Relaxed point defects in YSc3O6 (P21/m)

Each is one defect in a periodic cell, named by the atoms that it adds and removes. Nearby atoms may have rearranged, and its site needn't be the most stable one. Unless it was free, the lattice is the bulk crystal's, which may come from another functional.

C in place of one O atom (CO47Sc24Y8, charge -2), loosely relaxed in r2SCAN:
80
Lattice="-5.9269 0 -8.359 8.6502 -6.3667 0.001 -8.6502 -6.3667 -0.001" pbc="T T T"
Sc -8.736 -8.762 -8.276
Sc -8.733 -5.573 -8.286
Sc -0.107 -5.573 -8.283
Sc -8.738 -2.386 -8.275
O -7.064 -10.367 -7.995
O -7.053 -7.177 -8.008
O 1.584 -7.156 -7.992
O -7.052 -3.979 -8.006
O -2.174 -8.756 -7.495
O -10.82 -5.575 -7.491
O -2.179 -5.575 -7.51
O -2.174 -2.392 -7.495
Y -5.98 -8.767 -6.729
Y -5.969 -5.581 -6.711
Y 2.674 -5.58 -6.733
Y -5.978 -2.391 -6.731
O -4.169 -10.342 -6.445
O -4.145 -7.154 -6.448
O -4.147 -3.996 -6.448
O -4.168 -0.805 -6.445
O -8.361 -5.573 -6.271
O -8.382 -8.798 -6.235
O 0.268 -8.718 -6.235
O 0.244 -5.573 -6.207
Sc -2.931 -11.941 -5.586
Sc -2.935 -8.757 -5.596
Sc -2.928 -5.574 -5.589
Sc -2.937 -2.394 -5.596
O -6.372 -10.365 -4.958
O -6.346 -7.222 -4.981
O 2.278 -7.149 -4.958
O -6.347 -3.924 -4.981
Sc 0.161 -7.179 -4.939
Sc -8.491 -7.104 -4.894
Sc -8.492 -4.04 -4.892
Sc 0.161 -3.968 -4.938
O -1.967 -10.329 -4.706
O -10.617 -7.188 -4.707
O -1.919 -7.169 -4.671
O -1.919 -3.98 -4.67
O -4.01 -8.759 -3.69
O -3.985 -5.574 -3.708
O 4.637 -5.573 -3.69
O -4.01 -2.389 -3.69
Sc -6.087 -8.756 -3.435
Sc 2.564 -8.761 -3.434
O 0.46 -8.7 -3.401
C -8.272 -5.574 -3.401
Sc -6.172 -5.576 -3.405
O 0.45 -5.574 -3.395
Sc 2.561 -5.576 -3.437
O 0.459 -2.449 -3.401
Sc -2.972 -10.354 -2.767
Sc -3.024 -7.159 -2.769
Sc -3.024 -3.989 -2.769
Sc -2.974 -0.795 -2.767
O 2.474 -7.153 -2.152
O 2.475 -3.996 -2.153
O -6.13 -7.211 -2.125
O -6.13 -3.937 -2.125
O -1.865 -11.944 -1.862
O -1.784 -8.75 -1.93
O -1.773 -5.576 -1.924
O -1.784 -2.399 -1.929
Y 0.061 -10.35 -1.659
Y -8.588 -7.154 -1.659
Y 0.045 -7.169 -1.643
Y 0.045 -3.969 -1.642
O -3.764 -10.334 -0.859
O 4.885 -7.183 -0.858
O -3.739 -7.166 -0.847
O -3.739 -3.985 -0.847
O 1.166 -8.726 -0.353
O 1.136 -5.572 -0.368
O 1.169 -2.418 -0.353
O -7.462 -5.57 -0.328
Sc 2.818 -10.349 -0.07
Sc -5.834 -7.167 -0.072
Sc 2.812 -7.175 -0.082
Sc 2.812 -3.976 -0.082

C in place of one O atom (CO47Sc24Y8, charge -1, atomic moments summing to 0.7 μB), loosely relaxed in r2SCAN:
80
Lattice="-5.9269 0 -8.359 8.6502 -6.3667 0.001 -8.6502 -6.3667 -0.001" pbc="T T T"
Sc -8.749 -8.753 -8.294
Sc -8.687 -5.591 -8.259
Sc -0.098 -5.569 -8.292
Sc -8.764 -2.399 -8.289
O -7.08 -10.342 -7.992
O -7.064 -7.166 -8.003
O 1.57 -7.163 -7.992
O -7.06 -3.978 -7.996
O -2.18 -8.699 -7.504
O -2.18 -5.559 -7.513
C -10.725 -5.528 -7.466
O -2.167 -2.414 -7.502
Y -5.975 -8.747 -6.732
Y -5.944 -5.574 -6.715
Y 2.678 -5.574 -6.741
Y -5.968 -2.385 -6.743
O -4.202 -10.293 -6.43
O -4.153 -7.143 -6.442
O -4.153 -3.976 -6.444
O -4.157 -0.804 -6.446
O 0.252 -8.752 -6.217
O -8.396 -8.747 -6.213
O -8.227 -5.577 -6.176
O 0.246 -5.565 -6.217
Sc -2.937 -11.911 -5.61
Sc -2.919 -8.758 -5.605
Sc -2.915 -5.56 -5.601
Sc -2.917 -2.363 -5.603
O -6.39 -10.347 -4.955
O 2.272 -7.152 -4.963
Sc -8.494 -3.983 -4.953
O -6.363 -3.95 -4.951
Sc -8.49 -7.151 -4.938
O -6.362 -7.182 -4.943
Sc 0.162 -7.16 -4.941
Sc 0.155 -3.972 -4.936
O -1.912 -7.155 -4.687
O -1.917 -3.971 -4.676
O -1.91 -10.319 -4.628
O -10.559 -7.164 -4.642
O -4.013 -8.748 -3.699
O -4.013 -5.565 -3.706
O 4.627 -5.561 -3.665
O -4.011 -2.382 -3.696
Sc 2.562 -8.757 -3.432
Sc -6.088 -8.747 -3.432
O 0.45 -8.741 -3.42
O -8.205 -5.566 -3.407
Sc -6.091 -5.562 -3.42
O 0.448 -5.57 -3.416
Sc 2.561 -5.567 -3.433
O 0.446 -2.393 -3.41
Sc -3.006 -10.339 -2.775
Sc -2.996 -7.159 -2.78
Sc -3.007 -3.978 -2.763
Sc -3 -0.79 -2.776
O -6.197 -7.156 -2.166
O 2.463 -7.156 -2.157
O -6.196 -3.972 -2.161
O 2.463 -3.977 -2.155
O -1.776 -11.934 -1.918
O -1.769 -8.753 -1.928
O -1.761 -5.569 -1.948
O -1.782 -2.391 -1.921
Y 0.033 -10.327 -1.639
Y -8.611 -7.158 -1.625
Y 0.038 -7.16 -1.637
Y 0.032 -3.966 -1.634
O -3.754 -10.348 -0.866
O -3.736 -7.194 -0.908
O 4.897 -7.157 -0.866
O -3.752 -3.986 -0.872
O 1.115 -8.728 -0.371
O -7.575 -5.556 -0.39
O 1.136 -5.562 -0.377
O 1.118 -2.399 -0.377
Sc -5.798 -7.159 -0.092
Sc 2.807 -7.147 -0.086
Sc 2.807 -3.969 -0.084
Sc 2.788 -10.324 -0.049

Cr in place of one Sc atom (CrO48Sc23Y8, charge +3), loosely relaxed in r2SCAN:
80
Lattice="-5.9269 0 -8.359 8.6502 -6.3667 0.001 -8.6502 -6.3667 -0.001" pbc="T T T"
Sc -8.76 -8.763 -8.264
Sc -8.725 -5.573 -8.27
Sc -0.127 -5.572 -8.297
Sc -8.76 -2.38 -8.264
O -7.052 -10.334 -8.011
O -7.051 -7.16 -7.998
O 1.598 -7.183 -8.011
O -7.049 -3.993 -7.998
O -2.169 -8.753 -7.47
O -10.827 -5.573 -7.485
O -2.167 -5.572 -7.473
O -2.17 -2.391 -7.469
Y -5.948 -8.741 -6.795
Y 2.675 -5.577 -6.768
Y -5.946 -2.415 -6.798
Y -5.955 -5.578 -6.716
O -4.197 -10.332 -6.436
O -4.153 -7.158 -6.445
O -4.155 -3.987 -6.447
O -4.198 -0.811 -6.434
O -8.337 -8.784 -6.191
O 0.316 -8.727 -6.19
O -8.357 -5.572 -6.195
O 0.256 -5.572 -6.224
Sc -2.944 -11.939 -5.641
Sc -2.932 -8.76 -5.573
Sc -2.917 -5.572 -5.564
Sc -2.931 -2.385 -5.573
Sc -8.504 -7.168 -4.938
O -6.369 -7.214 -4.935
Sc 0.133 -7.143 -4.93
Sc -8.504 -3.974 -4.938
Sc 0.136 -3.999 -4.929
O -6.368 -3.93 -4.934
O -6.341 -10.578 -4.827
O 2.306 -6.924 -4.821
O -1.949 -10.379 -4.658
O -10.6 -7.132 -4.66
O -1.915 -7.168 -4.643
O -1.914 -3.977 -4.644
O -4.032 -8.777 -3.685
O -4.022 -5.571 -3.697
O 4.377 -5.569 -3.699
O -4.032 -2.367 -3.686
Sc 2.566 -8.789 -3.46
Sc -6.085 -8.727 -3.463
O 0.481 -8.699 -3.392
O -8.193 -5.573 -3.401
Sc -6.087 -5.575 -3.412
O 0.535 -5.577 -3.39
Cr 2.607 -5.578 -3.45
O 0.48 -2.447 -3.393
Sc -3.048 -7.16 -2.757
Sc -3.044 -3.984 -2.757
Sc -2.978 -10.311 -2.743
Sc -2.979 -0.835 -2.743
O 2.516 -6.873 -2.311
O 2.501 -4.276 -2.316
O -6.144 -7.197 -2.164
O -6.146 -3.949 -2.164
O -1.829 -11.939 -1.945
O -1.8 -8.775 -1.926
O -1.775 -5.572 -1.94
O -1.799 -2.37 -1.927
Y 0.056 -10.336 -1.64
Y -8.597 -7.166 -1.643
Y -0.019 -7.145 -1.639
Y -0.015 -3.991 -1.643
O -3.818 -10.339 -0.879
O 4.836 -7.174 -0.878
O -3.745 -7.162 -0.833
O -3.745 -3.983 -0.833
O 1.202 -8.679 -0.438
O -7.485 -5.571 -0.404
O 1.185 -5.571 -0.4
O 1.202 -2.458 -0.439
Sc 2.845 -10.341 -0.082
Sc -5.805 -7.174 -0.084
Sc 2.803 -7.149 -0.01
Sc 2.805 -3.996 -0.011

Cr in place of one Sc atom (CrO48Sc23Y8, charge -1, atomic moments summing to 1.9 μB), loosely relaxed in r2SCAN:
80
Lattice="-5.9269 0 -8.359 8.6502 -6.3667 0.001 -8.6502 -6.3667 -0.001" pbc="T T T"
Sc -8.732 -8.756 -8.287
Sc -8.735 -5.573 -8.28
Sc -0.081 -5.572 -8.285
Sc -8.731 -2.389 -8.288
O -7.072 -10.346 -8.001
O -7.068 -7.166 -8.001
O 1.576 -7.171 -8
O -7.067 -3.986 -8
O -2.169 -8.755 -7.501
O -10.831 -5.573 -7.49
O -2.164 -5.573 -7.494
O -2.169 -2.39 -7.5
Y -5.962 -8.757 -6.734
Y -5.968 -5.581 -6.723
Y 2.681 -5.58 -6.71
Y -5.961 -2.397 -6.734
O -4.165 -10.337 -6.445
O -4.15 -7.163 -6.441
O -4.152 -3.982 -6.443
O -4.165 -0.808 -6.445
O -8.373 -8.761 -6.21
O 0.275 -8.749 -6.209
O -8.386 -5.571 -6.214
O 0.281 -5.571 -6.214
Sc -2.96 -11.939 -5.588
Sc -2.929 -8.755 -5.6
Sc -2.936 -5.572 -5.595
Sc -2.93 -2.391 -5.6
O -6.381 -7.167 -4.951
O -6.381 -3.976 -4.953
O -6.368 -10.387 -4.913
Sc -8.493 -7.162 -4.929
Sc 0.162 -7.16 -4.927
O 2.282 -7.124 -4.911
Sc -8.493 -3.979 -4.928
Sc 0.162 -3.981 -4.926
O -1.929 -10.359 -4.658
O -10.579 -7.154 -4.661
O -1.908 -7.161 -4.666
O -1.908 -3.985 -4.666
O -4.014 -8.751 -3.699
O -4.007 -5.571 -3.692
O 4.543 -5.572 -3.691
O -4.014 -2.392 -3.698
Cr 2.509 -5.574 -3.478
Sc -6.081 -8.797 -3.422
O 0.453 -8.745 -3.412
Sc 2.569 -8.718 -3.422
O -8.201 -5.573 -3.408
Sc -6.081 -5.574 -3.425
O 0.513 -5.573 -3.408
O 0.453 -2.401 -3.412
Sc -3.036 -10.361 -2.772
Sc -2.989 -7.168 -2.766
Sc 5.614 -7.15 -2.771
Sc -2.988 -3.976 -2.766
O -6.188 -7.176 -2.15
O 2.461 -7.083 -2.188
O 2.462 -4.066 -2.188
O -6.189 -3.97 -2.15
O -1.792 -11.939 -1.927
O -1.778 -8.76 -1.921
O -1.749 -5.573 -1.934
O -1.777 -2.385 -1.921
Y 0.033 -10.337 -1.634
Y -8.617 -7.162 -1.634
Y 0.058 -7.153 -1.629
Y 0.057 -3.981 -1.63
O -3.762 -10.345 -0.861
O -3.749 -7.158 -0.862
O 4.888 -7.166 -0.861
O -3.749 -3.987 -0.862
O 1.16 -8.739 -0.377
O -7.509 -5.569 -0.365
O 1.161 -2.4 -0.377
O 1.152 -5.57 -0.346
Sc 2.812 -10.347 -0.081
Sc -5.84 -7.166 -0.082
Sc 2.818 -7.151 -0.095
Sc 2.818 -3.994 -0.096

Cr in place of one Sc atom (CrO48Sc23Y8, atomic moments summing to 2.7 μB), loosely relaxed in r2SCAN:
80
Lattice="-5.9269 0 -8.359 8.6502 -6.3667 0.001 -8.6502 -6.3667 -0.001" pbc="T T T"
Sc -8.738 -8.75 -8.284
Sc -8.739 -5.571 -8.277
Sc -0.086 -5.571 -8.281
Sc -8.738 -2.394 -8.283
O -7.06 -10.342 -7.989
O -7.061 -7.166 -7.992
O 1.589 -7.175 -7.987
O -7.061 -3.985 -7.992
O -2.175 -8.755 -7.509
O -10.833 -5.573 -7.493
O -2.17 -5.572 -7.504
O -2.175 -2.391 -7.508
Y -5.955 -8.752 -6.732
Y -5.963 -5.578 -6.718
Y 2.683 -5.578 -6.714
Y -5.957 -2.405 -6.733
O -4.16 -10.338 -6.445
O -4.145 -7.163 -6.443
O -4.144 -3.98 -6.443
O -4.161 -0.807 -6.444
O -8.386 -8.761 -6.204
O 0.263 -8.751 -6.202
O -8.392 -5.572 -6.207
O 0.263 -5.572 -6.208
Sc -2.945 -11.939 -5.587
Sc -2.918 -8.753 -5.599
Sc -2.924 -5.572 -5.595
Sc -2.917 -2.392 -5.599
O -6.378 -7.171 -4.957
O -6.377 -3.971 -4.957
O -6.371 -10.388 -4.925
Sc -8.488 -7.162 -4.927
Sc 0.164 -7.161 -4.928
O 2.279 -7.121 -4.924
Sc -8.487 -3.98 -4.926
Sc 0.164 -3.981 -4.928
O -1.929 -10.358 -4.663
O -10.579 -7.154 -4.665
O -1.91 -7.162 -4.666
O -1.91 -3.985 -4.666
O -4.015 -8.75 -3.699
O -4.008 -5.572 -3.691
O 4.544 -5.572 -3.693
O -4.015 -2.394 -3.699
Cr 2.508 -5.573 -3.476
Sc -6.087 -8.796 -3.419
O 0.45 -8.745 -3.404
Sc 2.563 -8.719 -3.418
O -8.204 -5.574 -3.401
Sc -6.087 -5.573 -3.422
O 0.514 -5.573 -3.4
O 0.45 -2.401 -3.404
Sc -3.051 -10.362 -2.775
Sc -2.999 -7.17 -2.767
Sc 5.599 -7.15 -2.774
Sc -2.999 -3.975 -2.768
O -6.175 -7.177 -2.154
O 2.476 -7.074 -2.198
O 2.477 -4.072 -2.197
O -6.176 -3.967 -2.153
O -1.802 -11.94 -1.928
O -1.784 -8.762 -1.919
O -1.758 -5.572 -1.931
O -1.784 -2.384 -1.919
Y 0.031 -10.341 -1.636
Y -8.62 -7.161 -1.637
Y 0.052 -7.149 -1.636
Y 0.052 -3.984 -1.636
O -3.752 -10.345 -0.852
O -3.746 -7.156 -0.856
O 4.899 -7.167 -0.851
O -3.747 -3.989 -0.857
O 1.155 -8.735 -0.388
O -7.513 -5.57 -0.374
O 1.143 -5.569 -0.352
O 1.155 -2.404 -0.387
Sc 2.817 -10.35 -0.079
Sc -5.834 -7.165 -0.081
Sc 2.823 -7.152 -0.1
Sc 2.823 -3.995 -0.1

Cr in place of one Sc atom (CrO48Sc23Y8, charge +2, atomic moments summing to 0.9 μB), loosely relaxed in r2SCAN:
80
Lattice="-5.9269 0 -8.359 8.6502 -6.3667 0.001 -8.6502 -6.3667 -0.001" pbc="T T T"
Sc -8.753 -8.758 -8.271
Sc -8.727 -5.571 -8.273
Sc -0.113 -5.572 -8.292
Sc -8.753 -2.386 -8.27
O -7.055 -10.341 -8.001
O -7.061 -7.169 -7.995
O 1.597 -7.178 -7.999
O -7.06 -3.982 -7.996
O -2.171 -8.753 -7.49
O -10.825 -5.572 -7.493
O -2.172 -5.572 -7.491
O -2.173 -2.392 -7.491
Y -5.949 -8.753 -6.759
Y -5.948 -2.41 -6.763
Y -5.957 -5.576 -6.712
Y 2.678 -5.576 -6.726
O -4.176 -10.334 -6.446
O -4.149 -7.16 -6.443
O -4.149 -3.985 -6.445
O -4.178 -0.81 -6.444
O -8.363 -8.768 -6.197
O 0.291 -8.741 -6.194
O -8.377 -5.572 -6.198
O 0.256 -5.573 -6.218
Sc -2.945 -11.939 -5.642
Sc -2.925 -8.754 -5.587
Sc -2.915 -5.572 -5.579
Sc -2.924 -2.391 -5.587
O -6.355 -10.475 -4.859
Sc -8.498 -7.164 -4.927
O -6.376 -7.199 -4.941
Sc 0.154 -7.156 -4.935
Sc -8.497 -3.978 -4.927
Sc 0.156 -3.985 -4.937
O -6.375 -3.942 -4.939
O 2.296 -7.024 -4.848
O -1.95 -10.379 -4.658
O -1.907 -7.165 -4.651
O -10.601 -7.132 -4.66
O -1.907 -3.98 -4.651
O -4.024 -8.764 -3.689
O -4.015 -5.572 -3.695
O 4.349 -5.569 -3.719
O -4.024 -2.38 -3.69
Cr 2.578 -5.576 -3.454
Sc -6.087 -8.766 -3.442
Sc 2.564 -8.752 -3.44
O 0.466 -8.717 -3.392
O -8.198 -5.573 -3.395
Sc -6.087 -5.575 -3.415
O 0.582 -5.574 -3.404
O 0.466 -2.429 -3.393
Sc -2.998 -10.317 -2.752
Sc -3.028 -7.162 -2.766
Sc -3.025 -3.983 -2.766
Sc -2.999 -0.829 -2.751
O 2.513 -6.937 -2.256
O 2.501 -4.209 -2.257
O -6.155 -7.191 -2.16
O -6.158 -3.956 -2.159
O -1.829 -11.94 -1.95
O -1.801 -8.782 -1.93
O -1.749 -5.572 -1.947
O -1.8 -2.363 -1.93
Y 0.052 -10.334 -1.636
Y -8.599 -7.168 -1.637
Y 0.012 -7.152 -1.63
Y 0.017 -3.985 -1.632
O -3.792 -10.341 -0.871
O 4.862 -7.173 -0.869
O -3.74 -7.157 -0.846
O -3.741 -3.988 -0.846
O 1.185 -8.697 -0.418
O -7.501 -5.569 -0.39
O 1.139 -5.573 -0.367
O 1.185 -2.439 -0.419
Sc 2.835 -10.342 -0.087
Sc -5.816 -7.171 -0.089
Sc 2.809 -7.146 -0.054
Sc 2.81 -4.002 -0.055

Cr in place of one Sc atom (CrO48Sc23Y8, charge +1, atomic moments summing to 1.8 μB), loosely relaxed in r2SCAN:
80
Lattice="-5.9269 0 -8.359 8.6502 -6.3667 0.001 -8.6502 -6.3667 -0.001" pbc="T T T"
Sc -8.759 -8.755 -8.292
Sc -8.653 -5.568 -8.271
Sc -0.099 -5.568 -8.29
Sc -8.759 -2.388 -8.293
O -7.068 -10.352 -7.992
O -7.047 -7.181 -8.003
O 1.575 -7.165 -8.001
O -7.05 -3.971 -8.007
O -2.192 -8.775 -7.506
O -2.176 -5.576 -7.508
O -2.182 -2.388 -7.511
O -10.818 -5.59 -7.27
Y -5.987 -8.752 -6.729
Y -5.929 -5.578 -6.716
Y 2.675 -5.595 -6.722
Y -5.985 -2.399 -6.733
O -4.14 -7.183 -6.431
O -4.144 -3.967 -6.44
O -4.114 -0.709 -6.422
O -4.094 -10.491 -6.341
O 0.239 -8.763 -6.219
O -8.415 -8.738 -6.213
O -8.296 -5.573 -6.221
O 0.239 -5.572 -6.212
Cr -2.987 -11.946 -5.632
Sc -2.892 -8.767 -5.581
Sc -2.903 -5.57 -5.59
Sc -2.93 -2.372 -5.608
O -6.377 -10.333 -4.974
O -6.377 -7.169 -4.951
O 2.266 -7.176 -4.965
O -6.376 -3.973 -4.951
Sc 0.157 -7.167 -4.94
Sc -8.489 -7.137 -4.944
Sc -8.501 -3.994 -4.949
Sc 0.154 -3.975 -4.943
O -1.949 -10.462 -4.759
O -10.635 -6.994 -4.789
O -1.915 -7.176 -4.655
O -1.921 -3.951 -4.666
O 4.656 -5.557 -3.846
O -4.001 -8.762 -3.704
O -4.005 -5.568 -3.694
O -4.001 -2.367 -3.708
Sc -6.086 -8.75 -3.43
O 0.44 -8.773 -3.405
Sc 2.562 -8.763 -3.431
O -8.2 -5.572 -3.403
Sc -6.083 -5.57 -3.422
O 0.457 -5.572 -3.416
Sc 2.557 -5.574 -3.445
O 0.438 -2.369 -3.413
Sc -2.995 -10.352 -2.797
Sc -3.019 -7.16 -2.753
Sc -3.019 -3.973 -2.76
Sc -3.016 -0.773 -2.787
O 2.466 -7.16 -2.161
O 2.466 -3.985 -2.166
O -6.163 -7.163 -2.145
O -6.157 -3.978 -2.136
O -1.789 -11.94 -1.945
O -1.791 -8.756 -1.932
O -1.764 -5.569 -1.92
O -1.798 -2.375 -1.942
Y 0.046 -10.342 -1.626
Y -8.605 -7.158 -1.627
Y 0.048 -7.161 -1.636
Y 0.046 -3.973 -1.64
O -3.757 -10.349 -0.886
O 4.887 -7.164 -0.881
O -3.761 -7.109 -0.81
O -3.761 -4.033 -0.817
O -7.473 -5.565 -0.354
O 1.148 -5.571 -0.371
O 1.154 -2.364 -0.354
O 1.163 -8.793 -0.332
Sc 2.824 -10.371 -0.062
Sc -5.837 -7.172 -0.067
Sc 2.813 -7.17 -0.079
Sc 2.817 -3.987 -0.087
